Relaxed structures from a DFT study of SiH2OH adsorbed on Ru(10-15)

They can include metastable forms and reference structures, such as a clean host or a free molecule. Learned potentials proposed many of the starting structures, and made any amorphous part.

A slab (H3ORu80Si), relaxed in rev-vdW-DF2 with the first 40 atoms held:
85
Lattice="12.5651 0 0 -1.1695 10.7792 0 0 0 22.5" pbc="T T F"
Ru 6.883 0.747 6
Ru 6.591 3.442 6
Ru 6.299 6.136 6
Ru 6.006 8.831 6
Ru 0.308 0.034 6.134
Ru 0.016 2.728 6.134
Ru -0.276 5.423 6.134
Ru -0.569 8.118 6.134
Ru 4.544 1.856 6.804
Ru 4.252 4.551 6.804
Ru 3.96 7.246 6.804
Ru 3.667 9.941 6.804
Ru 10.535 1.143 6.937
Ru 10.242 3.838 6.937
Ru 9.95 6.533 6.937
Ru 9.657 9.227 6.937
Ru 2.498 0.271 7.607
Ru 2.205 2.966 7.607
Ru 1.913 5.661 7.607
Ru 1.621 8.355 7.607
Ru 8.196 2.252 7.741
Ru 7.903 4.947 7.741
Ru 7.611 7.642 7.741
Ru 7.318 10.337 7.741
Ru 0.159 1.381 8.411
Ru -0.134 4.075 8.411
Ru -0.426 6.77 8.411
Ru -0.718 9.465 8.411
Ru 6.149 0.667 8.544
Ru 5.857 3.362 8.544
Ru 5.564 6.057 8.544
Ru 5.272 8.752 8.544
Ru 10.385 2.49 9.214
Ru 10.092 5.185 9.214
Ru 9.8 7.88 9.214
Ru 9.508 10.574 9.214
Ru 3.81 1.777 9.348
Ru 3.518 4.471 9.348
Ru 3.225 7.166 9.348
Ru 2.933 9.861 9.348
Ru 8.337 0.913 10.005
Ru 8.056 3.602 10.009
Ru 7.753 6.288 10.001
Ru 7.466 8.989 10.017
Ru 1.761 0.189 10.118
Ru 1.472 2.892 10.111
Ru 1.18 5.577 10.11
Ru 0.888 8.277 10.126
Ru 6.001 2.016 10.8
Ru 5.709 4.709 10.8
Ru 5.417 7.405 10.805
Ru 5.126 10.101 10.805
Ru 11.671 3.998 10.93
Ru 11.383 6.695 10.944
Ru 11.095 9.378 10.937
Ru 11.972 1.296 10.96
Ru 3.917 0.431 11.643
Ru 3.64 3.122 11.644
Ru 3.335 5.808 11.641
Ru 3.047 8.512 11.639
Ru 9.629 2.413 11.725
Ru 9.337 5.097 11.733
Ru 8.738 10.528 11.738
Ru 9.04 7.76 11.753
Ru 1.61 1.552 12.319
Ru 1.272 4.226 12.329
Ru 1.012 6.908 12.324
Ru 0.696 9.624 12.339
Ru 7.536 0.834 12.476
Ru 7.257 3.516 12.47
Ru 6.955 6.196 12.474
Ru 6.687 8.908 12.528
Ru 11.919 2.634 13.117
Ru 11.6 5.345 13.082
Ru 11.32 8.048 13.106
Ru 11.029 10.762 13.139
Ru 5.314 1.941 13.231
Ru 5.021 4.638 13.231
Ru 4.719 7.287 13.238
Ru 4.419 10.066 13.238
Si 9.196 9.19 13.759
H 5.548 8.78 14.074
H 11.734 1.262 14.314
O 8.648 9.125 15.318
H 7.695 8.968 15.445

A slab (H3ORu80Si), relaxed in rev-vdW-DF2 with the first 40 atoms held:
85
Lattice="12.5651 0 0 -1.1695 10.7792 0 0 0 22.5" pbc="T T F"
Ru 6.883 0.747 6
Ru 6.591 3.442 6
Ru 6.299 6.136 6
Ru 6.006 8.831 6
Ru 0.308 0.034 6.134
Ru 0.016 2.728 6.134
Ru -0.276 5.423 6.134
Ru -0.569 8.118 6.134
Ru 4.544 1.856 6.804
Ru 4.252 4.551 6.804
Ru 3.96 7.246 6.804
Ru 3.667 9.941 6.804
Ru 10.535 1.143 6.937
Ru 10.242 3.838 6.937
Ru 9.95 6.533 6.937
Ru 9.657 9.227 6.937
Ru 2.498 0.271 7.607
Ru 2.205 2.966 7.607
Ru 1.913 5.661 7.607
Ru 1.621 8.355 7.607
Ru 8.196 2.252 7.741
Ru 7.903 4.947 7.741
Ru 7.611 7.642 7.741
Ru 7.318 10.337 7.741
Ru 0.159 1.381 8.411
Ru -0.134 4.075 8.411
Ru -0.426 6.77 8.411
Ru -0.718 9.465 8.411
Ru 6.149 0.667 8.544
Ru 5.857 3.362 8.544
Ru 5.564 6.057 8.544
Ru 5.272 8.752 8.544
Ru 10.385 2.49 9.214
Ru 10.092 5.185 9.214
Ru 9.8 7.88 9.214
Ru 9.508 10.574 9.214
Ru 3.81 1.777 9.348
Ru 3.518 4.471 9.348
Ru 3.225 7.166 9.348
Ru 2.933 9.861 9.348
Ru 8.343 0.907 10.003
Ru 8.059 3.602 10.004
Ru 7.759 6.294 10.011
Ru 7.477 8.989 10
Ru 1.766 0.185 10.12
Ru 1.478 2.891 10.121
Ru 1.164 5.582 10.118
Ru 0.882 8.278 10.112
Ru 6 2.015 10.794
Ru 5.705 4.704 10.801
Ru 5.406 7.408 10.805
Ru 5.128 10.097 10.799
Ru 11.964 1.301 10.932
Ru 11.679 3.989 10.92
Ru 11.378 6.686 10.925
Ru 11.089 9.391 10.912
Ru 3.914 0.43 11.639
Ru 3.354 5.797 11.575
Ru 9.628 2.408 11.74
Ru 3.634 3.114 11.652
Ru 3.038 8.512 11.652
Ru 8.746 10.496 11.742
Ru 9.328 5.092 11.755
Ru 9.027 7.802 11.751
Ru 1.575 1.534 12.325
Ru 0.681 9.624 12.329
Ru 1.273 4.199 12.359
Ru 0.993 6.94 12.438
Ru 7.548 0.826 12.466
Ru 7.266 3.518 12.465
Ru 6.968 6.196 12.479
Ru 6.727 8.925 12.476
Ru 11.878 2.662 13.074
Ru 11.528 5.307 13.094
Ru 11.236 8.072 13.083
Ru 11.004 10.734 13.067
Ru 5.321 1.938 13.226
Ru 5.033 4.615 13.243
Ru 4.429 10.052 13.23
Ru 4.74 7.319 13.283
Si 2.737 6.152 13.903
H -0.143 6.835 13.906
H 5.587 8.804 14.065
O 2.502 5.547 15.429
H 1.623 5.166 15.608

A slab (H3ORu80Si), relaxed in rev-vdW-DF2 with the first 40 atoms held:
85
Lattice="12.5651 0 0 -1.1695 10.7792 0 0 0 22.5" pbc="T T F"
Ru 6.883 0.747 6
Ru 6.591 3.442 6
Ru 6.299 6.136 6
Ru 6.006 8.831 6
Ru 0.308 0.034 6.134
Ru 0.016 2.728 6.134
Ru -0.276 5.423 6.134
Ru -0.569 8.118 6.134
Ru 4.544 1.856 6.804
Ru 4.252 4.551 6.804
Ru 3.96 7.246 6.804
Ru 3.667 9.941 6.804
Ru 10.535 1.143 6.937
Ru 10.242 3.838 6.937
Ru 9.95 6.533 6.937
Ru 9.657 9.227 6.937
Ru 2.498 0.271 7.607
Ru 2.205 2.966 7.607
Ru 1.913 5.661 7.607
Ru 1.621 8.355 7.607
Ru 8.196 2.252 7.741
Ru 7.903 4.947 7.741
Ru 7.611 7.642 7.741
Ru 7.318 10.337 7.741
Ru 0.159 1.381 8.411
Ru -0.134 4.075 8.411
Ru -0.426 6.77 8.411
Ru -0.718 9.465 8.411
Ru 6.149 0.667 8.544
Ru 5.857 3.362 8.544
Ru 5.564 6.057 8.544
Ru 5.272 8.752 8.544
Ru 10.385 2.49 9.214
Ru 10.092 5.185 9.214
Ru 9.8 7.88 9.214
Ru 9.508 10.574 9.214
Ru 3.81 1.777 9.348
Ru 3.518 4.471 9.348
Ru 3.225 7.166 9.348
Ru 2.933 9.861 9.348
Ru 8.339 0.896 10.004
Ru 8.051 3.602 10.017
Ru 7.751 6.301 10.002
Ru 7.471 8.989 10.009
Ru 1.762 0.187 10.108
Ru 1.471 2.887 10.124
Ru 1.178 5.578 10.12
Ru 0.89 8.28 10.113
Ru 6.003 2.015 10.805
Ru 5.71 4.711 10.803
Ru 5.415 7.405 10.801
Ru 5.124 10.098 10.802
Ru 11.679 3.999 10.937
Ru 11.385 6.682 10.944
Ru 11.087 9.377 10.93
Ru 11.971 1.303 10.96
Ru 3.92 0.414 11.64
Ru 3.632 3.123 11.642
Ru 3.331 5.821 11.641
Ru 3.056 8.51 11.644
Ru 9.622 2.37 11.736
Ru 9.043 7.804 11.734
Ru 8.752 10.487 11.725
Ru 9.324 5.139 11.754
Ru 1.612 1.52 12.321
Ru 1.282 4.221 12.338
Ru 1.009 6.939 12.322
Ru 0.687 9.622 12.328
Ru 7.538 0.805 12.476
Ru 7.271 3.517 12.528
Ru 6.953 6.221 12.474
Ru 6.673 8.904 12.471
Ru 11.91 2.634 13.142
Ru 11.613 5.347 13.105
Ru 11.306 8.046 13.082
Ru 11.04 10.762 13.116
Ru 5.303 1.897 13.237
Ru 5.003 4.675 13.238
Ru 4.727 7.328 13.231
Ru 4.437 10.026 13.233
Si 9.782 3.773 13.758
H 6.13 3.389 14.075
H 11.734 1.281 14.315
O 9.229 3.721 15.316
H 8.265 3.677 15.442

A slab (H3ORu80Si), relaxed in rev-vdW-DF2 with the first 40 atoms held:
85
Lattice="12.5651 0 0 -1.1695 10.7792 0 0 0 22.5" pbc="T T F"
Ru 6.883 0.747 6
Ru 6.591 3.442 6
Ru 6.299 6.136 6
Ru 6.006 8.831 6
Ru 0.308 0.034 6.134
Ru 0.016 2.728 6.134
Ru -0.276 5.423 6.134
Ru -0.569 8.118 6.134
Ru 4.544 1.856 6.804
Ru 4.252 4.551 6.804
Ru 3.96 7.246 6.804
Ru 3.667 9.941 6.804
Ru 10.535 1.143 6.937
Ru 10.242 3.838 6.937
Ru 9.95 6.533 6.937
Ru 9.657 9.227 6.937
Ru 2.498 0.271 7.607
Ru 2.205 2.966 7.607
Ru 1.913 5.661 7.607
Ru 1.621 8.355 7.607
Ru 8.196 2.252 7.741
Ru 7.903 4.947 7.741
Ru 7.611 7.642 7.741
Ru 7.318 10.337 7.741
Ru 0.159 1.381 8.411
Ru -0.134 4.075 8.411
Ru -0.426 6.77 8.411
Ru -0.718 9.465 8.411
Ru 6.149 0.667 8.544
Ru 5.857 3.362 8.544
Ru 5.564 6.057 8.544
Ru 5.272 8.752 8.544
Ru 10.385 2.49 9.214
Ru 10.092 5.185 9.214
Ru 9.8 7.88 9.214
Ru 9.508 10.574 9.214
Ru 3.81 1.777 9.348
Ru 3.518 4.471 9.348
Ru 3.225 7.166 9.348
Ru 2.933 9.861 9.348
Ru 8.344 0.903 9.999
Ru 8.053 3.601 10.008
Ru 7.764 6.296 10.01
Ru 7.469 8.993 10.009
Ru 1.76 0.185 10.102
Ru 1.464 2.888 10.106
Ru 1.184 5.58 10.117
Ru 0.89 8.275 10.12
Ru 5.998 2.014 10.796
Ru 5.707 4.71 10.794
Ru 5.418 7.405 10.794
Ru 5.124 10.1 10.795
Ru 11.986 1.297 10.931
Ru 11.684 4.014 10.913
Ru 11.377 6.691 10.944
Ru 11.097 9.372 10.93
Ru 3.92 0.428 11.645
Ru 3.628 3.118 11.647
Ru 3.338 5.816 11.645
Ru 3.047 8.51 11.644
Ru 9.612 2.408 11.741
Ru 9.338 5.094 11.737
Ru 9.038 7.802 11.745
Ru 8.751 10.494 11.746
Ru 1.289 4.247 12.322
Ru 0.996 6.919 12.321
Ru 0.702 9.604 12.322
Ru 1.594 1.525 12.374
Ru 7.553 0.819 12.468
Ru 7.254 3.514 12.471
Ru 6.962 6.209 12.469
Ru 6.672 8.906 12.47
Ru 11.81 2.716 13.127
Ru 11.595 5.365 13.087
Ru 11.304 8.023 13.082
Ru 10.944 10.688 13.104
Ru 5.314 1.942 13.23
Ru 5.025 4.635 13.228
Ru 4.736 7.331 13.229
Ru 4.44 10.027 13.227
Si 0.891 1.775 14.621
H 12.021 2.794 14.843
O 0.218 0.262 15.206
H 1.606 2.341 15.809
H 12.073 0.32 15.872

A slab (H3ORu80Si), relaxed in rev-vdW-DF2 with the first 40 atoms held:
85
Lattice="12.5651 0 0 -1.1695 10.7792 0 0 0 22.5" pbc="T T F"
Ru 6.883 0.747 6
Ru 6.591 3.442 6
Ru 6.299 6.136 6
Ru 6.006 8.831 6
Ru 0.308 0.034 6.134
Ru 0.016 2.728 6.134
Ru -0.276 5.423 6.134
Ru -0.569 8.118 6.134
Ru 4.544 1.856 6.804
Ru 4.252 4.551 6.804
Ru 3.96 7.246 6.804
Ru 3.667 9.941 6.804
Ru 10.535 1.143 6.937
Ru 10.242 3.838 6.937
Ru 9.95 6.533 6.937
Ru 9.657 9.227 6.937
Ru 2.498 0.271 7.607
Ru 2.205 2.966 7.607
Ru 1.913 5.661 7.607
Ru 1.621 8.355 7.607
Ru 8.196 2.252 7.741
Ru 7.903 4.947 7.741
Ru 7.611 7.642 7.741
Ru 7.318 10.337 7.741
Ru 0.159 1.381 8.411
Ru -0.134 4.075 8.411
Ru -0.426 6.77 8.411
Ru -0.718 9.465 8.411
Ru 6.149 0.667 8.544
Ru 5.857 3.362 8.544
Ru 5.564 6.057 8.544
Ru 5.272 8.752 8.544
Ru 10.385 2.49 9.214
Ru 10.092 5.185 9.214
Ru 9.8 7.88 9.214
Ru 9.508 10.574 9.214
Ru 3.81 1.777 9.348
Ru 3.518 4.471 9.348
Ru 3.225 7.166 9.348
Ru 2.933 9.861 9.348
Ru 8.35 0.909 10.008
Ru 8.054 3.603 10.005
Ru 7.764 6.295 9.995
Ru 7.464 8.989 10.013
Ru 1.77 0.192 10.113
Ru 1.468 2.884 10.109
Ru 1.18 5.581 10.11
Ru 0.888 8.277 10.111
Ru 6.003 2.018 10.797
Ru 5.699 4.704 10.785
Ru 5.414 7.41 10.785
Ru 5.124 10.102 10.8
Ru 11.97 1.299 10.932
Ru 11.68 3.993 10.931
Ru 11.387 6.688 10.933
Ru 11.094 9.386 10.93
Ru 3.605 3.108 11.618
Ru 3.329 5.81 11.629
Ru 3.032 8.517 11.63
Ru 3.935 0.423 11.659
Ru 9.627 2.413 11.744
Ru 9.349 5.098 11.731
Ru 9.059 7.805 11.728
Ru 8.747 10.492 11.744
Ru 1.574 1.529 12.324
Ru 1.289 4.23 12.32
Ru 0.998 6.923 12.319
Ru 0.697 9.621 12.325
Ru 7.554 0.831 12.469
Ru 7.266 3.5 12.467
Ru 7.039 6.233 12.521
Ru 6.686 8.95 12.462
Ru 11.885 2.655 13.077
Ru 11.595 5.346 13.081
Ru 11.307 8.045 13.077
Ru 11.002 10.737 13.078
Ru 5.317 1.94 13.224
Ru 4.988 4.585 13.239
Ru 4.43 10.051 13.23
Ru 4.682 7.39 13.287
H 7.79 6.537 13.986
Si 6.083 6.048 14.704
H 5.334 7.689 14.837
O 6.58 6.108 16.275
H 7.066 5.336 16.607
